Relaxed point defects in Cd2SnSiAs4 (I-4)

Each is one defect in a periodic cell, named by the atoms that it adds and removes. Nearby atoms may have rearranged, and its site needn't be the most stable one. Unless it was free, the lattice is the bulk crystal's, which may come from another functional.

W in place of one Sn atom (As24Cd12Si6Sn5W, atomic moments summing to 1.7 μB), relaxed in HSE06:
48
Lattice="3.0002 -9.0007 -5.7235 3.0002 9.0007 -5.7235 9.0007 -3.0002 5.7235" pbc="T T T"
Si 9.001 -0.008 -8.584
Cd 5.995 -2.947 -8.523
Cd 5.994 2.948 -8.498
As 4.37 -4.625 -7.234
As 7.561 -1.239 -7.149
As 4.425 1.229 -7.147
Sn 5.984 -6.008 -5.731
Cd 2.996 -2.976 -5.681
Cd 8.956 -2.995 -5.725
W 5.99 -0.01 -5.731
Cd 9.012 2.948 -5.695
Cd 3.025 3.014 -5.74
As 4.784 -1.579 -4.294
As 7.201 1.569 -4.314
As 4.636 -7.616 -4.178
As 7.354 -4.403 -4.189
As 13.36 -4.384 -4.21
As 10.634 -1.615 -4.211
As 4.616 4.426 -4.178
Cd 9.015 -6.01 -2.868
Si 11.994 -3.003 -2.869
Cd 3.053 -0.025 -2.922
Cd 8.944 0.016 -2.942
Si 5.969 3.004 -2.87
Si 12.011 2.977 -2.87
Si 6.003 -3.019 -2.85
As 1.406 -1.637 -1.556
As 10.594 1.613 -1.565
As 10.638 -10.375 -1.535
As 7.4 -7.646 -1.526
As 4.628 -4.378 -1.495
As 10.618 -4.37 -1.524
As 7.389 -1.633 -1.536
As 4.607 1.634 -1.526
As 7.357 4.375 -1.537
Sn 9.021 -9.015 -0.011
Sn 3.001 -2.998 -0.007
Sn 9.003 -2.996 -0.016
Cd 0.027 -0.011 -0.003
Cd 6.002 -0.002 -0.004
Sn 8.996 3.002 -0.027
As 7.654 -4.63 1.523
As 4.36 -1.384 1.529
As 10.381 -1.387 1.515
As 7.655 1.379 1.518
As 10.391 -7.422 1.558
Cd 6.007 -3.005 2.861
Si 9.018 -0.006 2.852

W in place of one Sn atom (As24Cd12Si6Sn5W, charge -1, atomic moments summing to 0.8 μB), relaxed in HSE06:
48
Lattice="3.0002 -9.0007 -5.7235 3.0002 9.0007 -5.7235 9.0007 -3.0002 5.7235" pbc="T T T"
Si 9.007 -0.03 -8.589
Cd 6.022 -2.921 -8.509
Cd 5.972 2.923 -8.465
As 4.373 -4.614 -7.237
As 7.565 -1.228 -7.144
As 4.431 1.219 -7.107
Sn 5.981 -6 -5.724
Cd 3.002 -2.969 -5.665
Cd 8.933 -2.981 -5.735
W 5.999 -0.015 -5.732
Cd 9.007 2.936 -5.686
Cd 3.043 3.011 -5.734
Sn 6.005 5.989 -5.726
Cd 3.026 8.989 -5.708
As 4.783 -1.569 -4.308
As 7.206 1.556 -4.335
As 4.642 -7.609 -4.169
As 7.349 -4.395 -4.183
As 13.35 -4.378 -4.194
As 10.622 -1.619 -4.215
As 4.621 4.427 -4.162
Cd 8.936 0.038 -2.961
Cd 9.016 -6 -2.87
Si 5.977 -3.013 -2.852
Si 11.997 -2.974 -2.857
Cd 3.085 -0.038 -2.917
Si 6 3.001 -2.873
Si 12.015 2.976 -2.862
As 10.601 1.609 -1.554
As 10.638 -10.373 -1.529
As 7.402 -7.644 -1.537
As 4.629 -4.394 -1.487
As 10.624 -4.368 -1.525
As 1.409 -1.636 -1.545
As 7.402 -1.644 -1.548
As 4.614 1.659 -1.521
As 7.355 4.39 -1.521
Sn 9.01 -9.014 -0.009
Sn 9.012 -2.993 -0.013
Cd 6.021 0.002 -0.032
Sn 9.004 3.013 -0.028
As 7.66 -4.632 1.523
As 4.381 -1.38 1.503
As 10.389 -1.388 1.53
As 7.662 1.383 1.516
As 10.392 -7.427 1.563
Cd 6.005 -3.006 2.859
Si 9.022 -0.003 2.857

W in place of one Sn atom (As24Cd12Si6Sn5W, charge -2), loosely relaxed in HSE06:
48
Lattice="3.0002 -9.0007 -5.7235 3.0002 9.0007 -5.7235 9.0007 -3.0002 5.7235" pbc="T T T"
Cd 6.026 -0.015 -11.416
Si 8.99 -0.063 -8.589
Cd 6.053 -2.928 -8.537
Cd 5.958 2.903 -8.472
As 4.384 -4.607 -7.245
As 7.526 -1.221 -7.139
As 4.491 1.175 -7.098
Cd 3.074 2.954 -5.764
Sn 5.99 -5.994 -5.717
Cd 8.919 -2.945 -5.748
W 6.017 -0.02 -5.678
Sn 11.993 -0.028 -5.724
Cd 9.014 2.937 -5.68
Sn 6.004 5.969 -5.719
Cd 3.034 -2.978 -5.641
As 4.779 -1.557 -4.281
As 7.248 1.545 -4.317
As 4.651 -7.613 -4.165
As 7.355 -4.379 -4.17
As 13.349 -4.383 -4.187
As 10.613 -1.63 -4.192
As 4.631 4.384 -4.169
Cd 9.017 -5.994 -2.86
Cd 3.091 -0.034 -2.895
Cd 8.938 0.027 -2.94
Si 6.037 2.991 -2.867
Si 12.021 2.955 -2.853
Cd 9.006 5.979 -2.857
Si 5.968 -3.011 -2.836
Si 12.011 -2.967 -2.845
As 10.637 -10.377 -1.523
As 7.394 -7.661 -1.544
As 4.622 -4.41 -1.49
As 10.645 -4.378 -1.508
As 7.409 -1.66 -1.521
As 1.406 -1.645 -1.532
As 10.622 1.58 -1.536
As 4.628 1.673 -1.514
As 7.348 4.4 -1.498
Sn 9.035 -2.997 0.003
Cd 6.025 0.007 -0.024
Sn 9.017 3.01 -0.038
As 7.676 -4.64 1.533
As 4.389 -1.395 1.501
As 10.396 -1.38 1.548
As 7.667 1.387 1.524
As 10.391 -7.435 1.557
Si 9.025 0.002 2.867

W in place of one Sn atom (As24Cd12Si6Sn5W, charge -4), relaxed in HSE06:
48
Lattice="3.0002 -9.0007 -5.7235 3.0002 9.0007 -5.7235 9.0007 -3.0002 5.7235" pbc="T T T"
Cd 5.99 0.004 -11.391
Cd 6.068 -2.853 -8.56
Si 8.927 -0.133 -8.582
Cd 5.907 2.876 -8.544
As 4.383 -4.577 -7.329
As 7.432 -1.196 -7.025
As 4.633 1.156 -7.003
Cd 3.156 2.969 -5.781
Sn 5.94 -5.976 -5.745
Cd 3.044 -2.958 -5.691
Cd 8.892 -2.916 -5.708
Cd 9.061 2.885 -5.733
W 6.065 0.01 -5.495
As 4.647 -7.604 -4.177
As 7.331 -4.399 -4.178
As 13.314 -4.353 -4.152
As 4.748 -1.573 -4.24
As 10.628 -1.616 -4.202
As 7.31 1.631 -4.229
As 4.65 4.436 -4.159
Cd 8.929 -0.025 -2.983
Cd 9.016 -5.99 -2.854
Cd 3.03 -0.051 -2.892
Si 12.022 2.916 -2.871
Cd 8.991 5.926 -2.873
Si 5.948 -3.045 -2.83
Si 12.046 -2.887 -2.788
Si 6.033 3.048 -2.833
As 10.632 -10.391 -1.572
As 7.392 -7.718 -1.609
As 10.652 1.521 -1.573
As 4.612 -4.473 -1.512
As 10.638 -4.343 -1.517
As 1.373 -1.67 -1.506
As 7.397 -1.678 -1.523
As 4.597 1.683 -1.536
As 7.333 4.413 -1.426
Sn 8.999 -9.027 -0.025
Sn 3.045 -3.034 -0.015
Sn 9.021 -3.01 0.015
Cd 6.016 0.024 -0.039
Sn 9.078 2.996 -0.042
As 10.406 -7.408 1.509
As 7.668 -4.678 1.528
As 4.419 -1.407 1.505
As 10.415 -1.359 1.495
As 7.662 1.394 1.51
Si 9.02 -0.005 2.83

W in place of one Sn atom (As24Cd12Si6Sn5W, charge -3, atomic moments summing to 0.6 μB), relaxed in HSE06:
48
Lattice="3.0002 -9.0007 -5.7235 3.0002 9.0007 -5.7235 9.0007 -3.0002 5.7235" pbc="T T T"
Cd 6.003 -0.005 -11.407
Cd 6.051 -2.91 -8.565
Si 8.955 -0.084 -8.593
Cd 5.932 2.895 -8.5
As 4.379 -4.595 -7.278
As 7.466 -1.206 -7.119
As 4.543 1.157 -7.069
Cd 8.892 -2.918 -5.757
Cd 3.111 2.956 -5.782
Sn 5.973 -5.986 -5.734
Cd 3.03 -2.964 -5.665
Sn 11.988 -0.02 -5.737
Cd 9.035 2.917 -5.697
Sn 6.019 5.969 -5.729
W 6.031 -0.006 -5.61
As 4.759 -1.56 -4.269
As 7.275 1.572 -4.287
As 4.641 -7.601 -4.178
As 7.34 -4.376 -4.184
As 13.331 -4.38 -4.183
As 10.612 -1.629 -4.212
As 4.642 4.398 -4.172
Cd 8.945 0.002 -2.967
Cd 9.004 -5.984 -2.864
Cd 3.057 -0.039 -2.899
Si 12.018 2.941 -2.861
Si 6.039 3.009 -2.86
Cd 8.993 5.958 -2.861
Si 5.953 -3.022 -2.838
Si 12.016 -2.942 -2.835
As 7.387 -7.679 -1.578
As 10.632 1.556 -1.553
As 10.629 -10.378 -1.545
As 4.618 -4.437 -1.499
As 10.631 -4.364 -1.514
As 1.389 -1.653 -1.521
As 7.403 -1.665 -1.528
As 4.615 1.674 -1.529
As 7.334 4.405 -1.469
Sn 9.025 -3 0.008
Cd 6.021 0.012 -0.032
Sn 9.033 2.999 -0.045
As 10.394 -7.419 1.536
As 7.668 -4.652 1.533
As 4.395 -1.397 1.503
As 10.401 -1.364 1.52
As 7.658 1.391 1.521
Si 9.019 0 2.85

Ti in place of one Cd atom (As24Cd11Si6Sn6Ti, atomic moments summing to 1.5 μB), relaxed in r2SCAN+rVV10:
48
Lattice="3.0002 -9.0007 -5.7235 3.0002 9.0007 -5.7235 9.0007 -3.0002 5.7235" pbc="T T T"
Cd 6.008 -2.947 -8.631
Si 9.004 -0.016 -8.58
As 4.39 -4.603 -7.296
As 7.618 -1.37 -7.23
As 4.384 1.371 -7.249
Sn 5.987 -5.992 -5.762
Cd 8.998 -3.017 -5.714
Sn 5.979 -0.009 -5.717
Sn 11.998 -0.021 -5.723
Cd 3.017 3.013 -5.729
Cd 9.002 2.985 -5.735
As 4.629 -7.689 -4.276
As 13.382 -4.308 -4.265
As 7.348 -4.395 -4.199
As 4.602 -1.621 -4.177
As 10.62 -1.625 -4.184
As 7.359 1.615 -4.204
As 4.638 4.391 -4.191
Cd 3.019 -6.049 -2.906
Cd 9.004 -5.998 -2.871
Si 5.983 -3.017 -2.87
Si 11.992 -3.001 -2.854
Cd 8.98 -0.003 -2.86
Si 5.998 2.993 -2.87
Cd 2.955 -0.007 -2.83
Cd 9.035 6.001 -2.811
As 10.701 -10.38 -1.473
As 7.394 -7.64 -1.532
As 4.607 -4.399 -1.547
As 10.62 -4.379 -1.523
As 1.314 -1.623 -1.463
As 7.363 -1.645 -1.526
As 4.614 1.628 -1.535
As 10.618 1.62 -1.543
As 7.379 4.361 -1.524
Cd 11.998 -6.025 0.002
Sn 3.016 -3.004 -0.002
Sn 8.994 -3.006 -0.012
Cd 5.99 -0.003 0.003
Sn 9.017 2.998 -0.018
As 10.367 -7.399 1.531
As 7.624 -4.622 1.52
As 10.374 -1.38 1.502
As 7.638 1.387 1.513
As 4.389 -1.398 1.556
Si 8.995 -6.011 2.845
Si 9.01 0.004 2.829
Ti 9.002 -2.999 5.715

Ti in place of one Cd atom (As24Cd11Si6Sn6Ti, charge -2, atomic moments summing to 1.5 μB), relaxed in r2SCAN+rVV10:
48
Lattice="3.0002 -9.0007 -5.7235 3.0002 9.0007 -5.7235 9.0007 -3.0002 5.7235" pbc="T T T"
Cd 5.982 0.063 -11.347
Cd 6.032 -3.085 -8.57
Si 8.881 0.001 -8.532
Ti 5.874 3.034 -8.229
As 4.289 1.313 -7.259
As 4.396 -4.654 -7.216
As 7.635 -1.472 -7.197
Sn 5.997 -0.032 -5.772
Sn 5.798 -6.341 -5.669
Cd 8.976 -3.16 -5.689
Cd 3.025 -3.058 -5.668
As 7.517 1.611 -4.396
As 7.204 -4.485 -4.287
As 4.715 4.378 -4.253
As 13.357 -4.453 -4.188
As 10.651 -1.699 -4.238
As 4.636 -1.594 -4.176
As 4.237 -7.585 -3.731
Cd 8.937 -5.959 -2.957
Si 6.158 2.951 -3.027
Si 11.948 -3.101 -2.866
Si 6.041 -2.993 -2.916
Cd 9.048 -0.012 -2.947
Cd 3.1 0.088 -2.79
As 7.442 -7.7 -1.607
As 4.617 -4.329 -1.592
As 7.417 -1.614 -1.559
As 10.64 1.653 -1.563
As 4.736 1.795 -1.621
As 7.437 4.389 -1.624
As 10.652 -10.338 -1.526
As 10.58 -4.455 -1.498
As 1.394 -1.531 -1.486
Cd 6.133 -5.966 -0.176
Cd 5.976 0.058 -0.132
Sn 8.99 2.992 -0.054
Sn 9.03 -2.966 -0.012
Sn 3.04 -2.947 -0.023
Cd 11.993 0.017 0.005
Sn 9.055 -8.963 0.053
As 7.642 -4.58 1.511
As 4.314 -1.248 1.487
As 7.601 1.388 1.475
As 10.382 -1.353 1.556
As 10.491 -7.427 1.717
Cd 5.99 -2.874 2.815
Si 9.041 -5.937 2.876
Si 8.998 0.064 2.855

Ti in place of one Cd atom (As24Cd11Si6Sn6Ti, charge -4, atomic moments summing to 1.5 μB), loosely relaxed in r2SCAN+rVV10:
48
Lattice="3.0002 -9.0007 -5.7235 3.0002 9.0007 -5.7235 9.0007 -3.0002 5.7235" pbc="T T T"
Si 8.654 0.095 -8.742
Cd 6.041 -3.188 -8.58
Ti 5.869 3.047 -7.909
As 7.617 -1.484 -7.316
As 4.409 -4.731 -7.186
As 4.228 1.205 -7.118
Cd 9.033 -3.068 -5.743
Cd 14.84 -2.892 -5.65
Sn 6.014 -0.133 -5.742
Sn 5.8 -6.413 -5.569
Cd 3.012 -3.148 -5.615
As 7.573 1.597 -4.467
As 7.215 -4.41 -4.363
As 10.743 -1.693 -4.265
As 4.785 4.354 -4.329
As 13.368 -4.514 -4.174
As 4.599 -1.629 -4.119
As 3.944 -7.445 -3.789
Si 6.233 2.937 -3.084
Cd 8.832 -5.96 -2.962
Cd 9.096 -0.045 -2.996
Si 11.942 -3.147 -2.854
Si 6.055 -3.006 -2.908
Cd 3.131 0.153 -2.765
As 7.349 -7.833 -1.832
As 7.474 4.407 -1.654
As 7.447 -1.608 -1.561
As 10.649 1.675 -1.579
As 4.776 1.878 -1.649
As 10.539 -10.277 -1.529
As 10.568 -4.543 -1.488
As 4.771 -4.354 -1.475
As 1.393 -1.433 -1.431
Cd 6.349 -6.08 -0.209
Cd 5.948 0.073 -0.162
Sn 3.063 -2.932 -0.102
Sn 8.973 2.972 -0.056
Sn 9.054 -2.999 -0.018
Cd 11.977 0.046 -0.01
Sn 9.047 -8.72 0.111
As 4.244 -1.214 1.421
As 7.689 -4.604 1.537
As 10.379 -1.34 1.547
As 7.576 1.386 1.492
As 10.67 -7.402 2.013
Cd 5.973 -2.828 2.756
Si 9.13 -5.903 2.932
Si 8.964 0.031 2.87

Ti in place of one Cd atom (As24Cd11Si6Sn6Ti, charge -3, atomic moments summing to 0.9 μB), relaxed in r2SCAN+rVV10:
48
Lattice="3.0002 -9.0007 -5.7235 3.0002 9.0007 -5.7235 9.0007 -3.0002 5.7235" pbc="T T T"
Si 8.721 0.084 -8.669
Cd 6.045 -3.15 -8.552
Ti 5.916 3.039 -8.053
As 4.415 -4.718 -7.187
As 7.633 -1.469 -7.25
As 4.305 1.255 -7.18
Cd 9.042 -3.094 -5.709
Cd 14.844 -2.938 -5.701
Sn 6.034 -0.085 -5.731
Sn 5.829 -6.361 -5.576
Cd 3.042 -3.107 -5.64
As 7.574 1.589 -4.409
As 7.237 -4.416 -4.317
As 4.747 4.346 -4.283
As 13.37 -4.506 -4.165
As 10.746 -1.705 -4.231
As 4.642 -1.613 -4.143
As 4.004 -7.52 -3.827
Cd 9.097 -0.059 -2.952
Si 6.186 2.918 -3.048
Cd 8.878 -5.962 -2.945
Si 6.061 -2.997 -2.888
Si 11.965 -3.142 -2.835
Cd 3.119 0.097 -2.779
As 7.39 -7.809 -1.762
As 10.662 1.655 -1.562
As 4.742 1.814 -1.622
As 7.451 4.372 -1.637
As 10.544 -10.286 -1.522
As 10.58 -4.508 -1.47
As 4.733 -4.358 -1.499
As 7.432 -1.609 -1.527
As 1.411 -1.49 -1.434
Cd 6.299 -6.062 -0.194
Cd 5.955 0.06 -0.108
Sn 3.062 -2.958 -0.042
Sn 9.041 -2.996 0.01
Cd 11.975 0.001 0.012
Sn 8.988 2.966 -0.046
Sn 9.061 -8.765 0.139
As 7.679 -4.615 1.549
As 4.243 -1.228 1.47
As 7.6 1.384 1.504
As 10.378 -1.365 1.572
As 10.687 -7.395 1.956
Cd 5.964 -2.857 2.786
Si 9.119 -5.925 2.929
Si 8.978 0.025 2.884

Ti in place of one Cd atom (As24Cd11Si6Sn6Ti, charge -1, atomic moments summing to 2 μB), relaxed in r2SCAN+rVV10:
48
Lattice="3.0002 -9.0007 -5.7235 3.0002 9.0007 -5.7235 9.0007 -3.0002 5.7235" pbc="T T T"
Cd 6.003 -3.009 -8.586
Si 8.941 0.009 -8.598
Ti 5.966 2.999 -8.438
As 4.385 1.348 -7.346
As 4.388 -4.637 -7.248
As 7.618 -1.39 -7.244
Sn 5.989 0.003 -5.752
Cd 3.043 2.979 -5.762
Sn 5.964 -6.059 -5.705
Cd 3.014 -3.056 -5.662
Cd 9.014 -3.022 -5.727
Cd 14.971 -2.948 -5.677
As 7.354 -4.39 -4.219
As 13.349 -4.41 -4.204
As 4.654 -1.611 -4.195
As 10.656 -1.64 -4.212
As 7.399 1.615 -4.233
As 4.644 4.383 -4.213
As 4.493 -7.534 -4.067
Cd 8.957 -6.007 -2.858
Si 11.954 -3.065 -2.866
Si 6.039 -2.983 -2.879
Cd 3.015 -0.006 -2.856
Cd 9.039 0.002 -2.89
Si 6.019 2.981 -2.903
As 4.597 -4.375 -1.626
As 4.642 1.64 -1.554
As 7.393 4.364 -1.556
As 10.618 -10.358 -1.546
As 7.361 -7.664 -1.541
As 10.608 -4.437 -1.492
As 1.367 -1.591 -1.489
As 7.419 -1.616 -1.528
As 10.636 1.642 -1.531
Cd 5.999 -5.984 -0.063
Sn 9.037 -8.956 0.026
Sn 3.018 -3.004 -0.032
Sn 9.018 -3.004 -0.007
Cd 6.009 0.006 -0.018
Sn 8.99 2.982 -0.021
As 7.626 -4.613 1.51
As 10.393 -1.377 1.512
As 4.331 -1.342 1.502
As 7.624 1.383 1.531
As 10.458 -7.428 1.671
Cd 5.984 -2.961 2.83
Si 9.012 0.001 2.849
Si 9.016 -5.975 2.868

Ti in place of one Cd atom (As48Cd23Si12Sn12Ti, charge +2), relaxed in r2SCAN+rVV10:
96
Lattice="-9.0007 -9.0007 -5.7235 9.0007 -9.0007 -5.7235 6.0004 -6.0004 11.447" pbc="T T T"
As 1.61 -16.733 -10.036
Cd -0.008 -15.028 -8.631
As -4.397 -13.357 -7.263
As 1.625 -13.398 -7.301
As 1.611 -19.391 -7.226
Sn 0.002 -12.03 -5.753
Sn 6.016 -12.049 -5.782
Sn 0.017 -17.991 -5.699
Cd -3.011 -14.984 -5.711
Cd 3.01 -14.969 -5.716
Sn -5.955 -11.999 -5.675
Cd 2.987 -9.018 -5.728
As 7.392 -10.272 -4.318
As 4.63 -19.643 -4.186
As 1.393 -16.369 -4.192
As -1.354 -13.626 -4.207
As 4.661 -13.591 -4.181
As -4.594 -10.37 -4.182
As 1.364 -10.409 -4.219
As -1.347 -7.623 -4.202
As 4.604 -7.627 -4.183
Cd 3.032 -17.981 -2.858
Si 0.012 -14.998 -2.862
Si 6.016 -14.99 -2.85
Cd 3.004 -11.985 -2.864
Cd 9.017 -11.96 -2.905
Si 0.007 -9.023 -2.875
Cd -3.011 -6.049 -2.882
Cd -2.966 -12.024 -2.847
Si -6.004 -9.058 -2.843
Si 6.016 -8.943 -2.846
Cd 2.966 -5.99 -2.844
As 4.669 -10.375 -1.551
As -1.362 -4.415 -1.554
As -1.364 -16.378 -1.538
As 4.622 -16.338 -1.505
As 1.393 -13.627 -1.537
As 7.41 -13.597 -1.549
As -1.377 -10.372 -1.524
As 1.392 -7.665 -1.536
As -4.656 -7.637 -1.531
As 7.405 -7.609 -1.507
As 4.738 -22.378 -1.419
Cd 0.024 -17.999 -0.011
Cd 5.999 -17.978 0.005
Sn 2.977 -14.986 0.022
Sn 9.038 -14.974 -0.005
Cd 0.025 -11.999 -0.008
Cd 6.015 -12.007 0.008
Sn -3.011 -9.017 -0.011
Sn 3.033 -9.007 -0.019
Cd 0.022 -6.036 0
As 4.364 -19.369 1.521
As 7.649 -16.594 1.506
As -1.613 -13.4 1.5
As 4.37 -13.38 1.528
As 1.657 -10.616 1.509
As 7.651 -10.625 1.529
As -1.655 -7.385 1.512
As 4.378 -7.389 1.519
As 1.633 -4.621 1.516
As 1.6 -16.611 1.557
As 10.406 -13.389 1.573
Si 8.999 -17.998 2.839
Si -2.942 -11.998 2.834
Cd 0.03 -8.974 2.815
Si 2.995 -17.987 2.867
Cd -0.034 -14.992 2.904
Cd 6.008 -14.993 2.861
Cd 12.04 -15.02 2.903
Si 3.012 -11.993 2.86
Si 9.012 -12.002 2.873
Cd 6.009 -9.007 2.86
Si 3.014 -6.003 2.852
As 4.392 -16.639 4.188
As 10.382 -16.646 4.198
As 1.628 -13.371 4.196
As 7.629 -13.36 4.208
As -1.621 -10.591 4.167
As 4.391 -10.632 4.198
As 10.419 -10.636 4.179
As 1.625 -7.358 4.187
As 4.386 -4.632 4.186
Ti -2.997 -15.001 5.719
Cd 3.027 -14.994 5.713
Sn -0.005 -11.967 5.662
Sn 6.008 -11.989 5.728
Cd 2.98 -9.022 5.704
Sn 6.008 -6.009 5.694
Cd 3.008 -3.031 5.736
Sn 11.964 -12 5.771
As 4.614 -7.613 7.22
As 1.355 -10.412 7.252
As 7.376 -10.347 7.252
Si 5.951 -9.003 8.556
As 7.267 -7.62 10.03

Ti in place of one Cd atom (As48Cd23Si12Sn12Ti, charge +1, atomic moments summing to 0.8 μB), relaxed in r2SCAN+rVV10:
96
Lattice="-9.0007 -9.0007 -5.7235 9.0007 -9.0007 -5.7235 6.0004 -6.0004 11.447" pbc="T T T"
As 1.616 -16.667 -10.001
Cd -0.002 -15.013 -8.62
As -4.386 -13.365 -7.26
As 1.622 -13.381 -7.283
As 1.615 -19.381 -7.242
Sn 6.006 -12.031 -5.764
Sn 0.013 -17.995 -5.715
Cd -3.004 -14.992 -5.717
Cd 3.004 -14.978 -5.72
Sn -5.979 -12.008 -5.702
Sn 0 -12.016 -5.745
Cd 2.996 -9.011 -5.725
As 7.387 -10.329 -4.282
As 4.63 -19.63 -4.197
As 1.381 -16.373 -4.198
As -1.359 -13.621 -4.205
As 4.65 -13.603 -4.188
As -4.617 -10.376 -4.195
As 1.362 -10.397 -4.213
As -1.353 -7.621 -4.206
As 4.623 -7.617 -4.196
Cd 3.021 -17.985 -2.861
Si 0.007 -14.997 -2.864
Si 6.01 -14.991 -2.85
Cd -2.982 -12.008 -2.858
Cd 3.004 -11.989 -2.868
Cd 9.007 -11.975 -2.898
Si -6.01 -9.029 -2.864
Si 0.003 -9.012 -2.871
Si 6.018 -8.967 -2.865
Cd -3.01 -6.031 -2.884
Cd 2.983 -5.997 -2.855
As -1.375 -4.398 -1.554
As -1.369 -16.373 -1.536
As 4.617 -16.346 -1.509
As 1.389 -13.627 -1.537
As 7.408 -13.614 -1.538
As -1.378 -10.367 -1.526
As 4.658 -10.372 -1.548
As 1.387 -7.65 -1.534
As -4.648 -7.632 -1.538
As 7.397 -7.619 -1.52
As 4.722 -22.36 -1.43
Cd 0.018 -17.996 -0.005
Cd 6 -17.988 -0.001
Sn -2.993 -15.004 -0.021
Sn 2.978 -14.991 0.018
Sn 9.033 -14.983 0.003
Cd 0.015 -12 -0.006
Cd 6.014 -12.007 0.001
Sn -3.011 -9.006 -0.014
Sn 3.027 -9.002 -0.02
Cd 0.013 -6.015 -0.004
As 4.364 -19.363 1.527
As 7.642 -16.601 1.51
As -1.621 -13.393 1.511
As 4.368 -13.378 1.523
As 1.653 -10.613 1.507
As 7.65 -10.624 1.525
As -1.651 -7.377 1.511
As 4.374 -7.386 1.521
As 1.635 -4.624 1.523
As 1.602 -16.607 1.558
As 10.405 -13.388 1.567
Si 8.999 -17.993 2.845
Si -2.965 -11.992 2.84
Cd 0.021 -8.977 2.821
Si 2.995 -17.987 2.869
Cd -0.045 -15.002 2.915
Cd 6.004 -14.994 2.86
Cd 12.05 -15.003 2.915
Si 3.009 -11.993 2.858
Si 9.014 -11.998 2.871
Cd 6.008 -9.006 2.858
Si 3.009 -6.003 2.858
As 4.386 -16.632 4.193
As 10.382 -16.638 4.192
As 1.625 -13.367 4.19
As 7.63 -13.363 4.201
As -1.613 -10.599 4.167
As 4.389 -10.632 4.197
As 10.404 -10.628 4.187
As 1.625 -7.364 4.191
As 4.387 -4.632 4.187
Ti -2.995 -14.999 5.718
Cd 3.01 -14.994 5.717
Sn 0.002 -11.975 5.68
Sn 6.009 -11.994 5.723
Sn 11.99 -11.989 5.745
Cd 2.992 -9.011 5.714
Cd 3.003 -3.019 5.727
As 1.359 -10.393 7.248
As 7.374 -10.362 7.247
As 4.624 -7.609 7.232
Si 5.973 -9.002 8.564
As 7.288 -7.636 10.017

Ti in place of one Cd atom (As24Cd11Si6Sn6Ti, charge +2), relaxed in HSE06:
48
Lattice="3.0002 -9.0007 -5.7235 3.0002 9.0007 -5.7235 9.0007 -3.0002 5.7235" pbc="T T T"
Cd 6.044 -2.927 -8.639
Si 8.99 -0.075 -8.577
Cd 5.971 2.944 -8.642
As 4.39 -4.567 -7.309
As 7.602 -1.374 -7.199
As 4.399 1.374 -7.235
Sn 5.995 -5.946 -5.808
Cd 8.976 -3.058 -5.706
Sn 5.968 -0.007 -5.691
Sn 11.925 0.01 -5.683
Cd 3.025 2.995 -5.7
Cd 8.983 2.99 -5.738
Sn 6.058 5.965 -5.674
As 4.627 -7.735 -4.344
As 13.4 -4.258 -4.336
As 7.314 -4.414 -4.174
As 4.587 -1.612 -4.156
As 10.59 -1.628 -4.187
As 7.35 1.618 -4.205
As 4.646 4.389 -4.179
Cd 9.016 -5.99 -2.871
Si 5.965 -3.008 -2.864
Si 12.008 -2.939 -2.865
Cd 8.932 -0.01 -2.857
Si 6.004 2.987 -2.859
Si 11.956 2.984 -2.878
Cd 2.957 0.009 -2.801
Cd 9.057 5.959 -2.81
As 7.372 -7.637 -1.575
As 4.579 -4.404 -1.574
As 10.655 -4.367 -1.569
As 10.633 1.576 -1.552
As 7.351 -1.657 -1.514
As 4.619 1.631 -1.513
As 7.388 4.354 -1.512
As 10.716 -10.351 -1.418
As 1.281 -1.649 -1.398
Sn 9.036 2.955 -0.068
Cd 11.997 -5.992 -0.005
Sn 9.017 -3.007 -0.049
Cd 6.028 0.025 0.012
As 10.359 -7.376 1.516
As 7.646 -4.615 1.491
As 10.373 -1.413 1.509
As 7.68 1.401 1.543
As 4.42 -1.395 1.557
Si 9.06 0.003 2.835
Ti 9.006 -2.989 5.685

Ti in place of one Cd atom (As24Cd11Si6Sn6Ti, charge +1, atomic moments summing to 0.9 μB), relaxed in HSE06:
48
Lattice="3.0002 -9.0007 -5.7235 3.0002 9.0007 -5.7235 9.0007 -3.0002 5.7235" pbc="T T T"
Cd 6.023 -2.936 -8.634
Si 8.996 -0.036 -8.581
Cd 5.992 2.949 -8.632
As 4.397 -4.586 -7.297
As 7.611 -1.366 -7.219
As 4.388 1.366 -7.245
Sn 5.997 -5.962 -5.78
Cd 3.003 -2.999 -5.726
Cd 8.992 -3.033 -5.714
Sn 5.972 -0.008 -5.71
Sn 11.961 -0.001 -5.698
Cd 3.017 3.003 -5.715
Cd 8.992 2.989 -5.739
Sn 6.04 5.976 -5.691
As 4.643 -7.68 -4.295
As 13.372 -4.312 -4.291
As 7.331 -4.395 -4.188
As 4.599 -1.608 -4.165
As 10.613 -1.625 -4.186
As 7.35 1.613 -4.209
As 4.642 4.388 -4.185
Cd 9.009 -5.991 -2.877
Si 5.972 -3.009 -2.867
Si 12.001 -2.977 -2.865
Cd 8.95 -0.015 -2.863
Si 6.002 2.989 -2.868
Si 11.969 2.974 -2.881
Cd 2.955 0.003 -2.806
Cd 9.054 5.981 -2.81
As 7.39 -7.639 -1.556
As 4.588 -4.394 -1.559
As 10.633 -4.372 -1.548
As 7.355 -1.653 -1.518
As 4.615 1.637 -1.521
As 10.613 1.593 -1.548
As 7.387 4.352 -1.519
As 10.7 -10.34 -1.447
As 1.315 -1.671 -1.441
Sn 9.008 -3.005 -0.034
Cd 6.001 0.009 0.009
Sn 9.019 2.97 -0.041
As 10.366 -7.386 1.519
As 7.643 -4.618 1.504
As 10.37 -1.398 1.509
As 7.656 1.388 1.527
As 4.398 -1.397 1.56
Si 9.041 0.009 2.835
Ti 9.01 -3.002 5.697
